Relaxed structures: TiMoCo6

In TiMoCo6, a fraction x of the Mo atoms was replaced by Ta. Every composition used one cell of 16 atoms with 2 of these sites, and the atoms and the lattice relaxed.

TiMoCo6 (Pmm2), spin-polarized, relaxed in r2SCAN (VASP) (doubtful):
{"group": "Pmm2", "cell": {"a": 4.153, "b": 4.919, "c": 4.592}, "sites": [["Co", "1b", 0, 0.5, 0.9755], ["Co", "1c", 0.5, 0, 0.3375], ["Co", "2g", 0, 0.2556, 0.5102], ["Co", "2h", 0.5, 0.2414, 0.8024], ["Mo", "1d", 0.5, 0.5, 0.286], ["Ti", "1a", 0, 0, 0.0359]]}
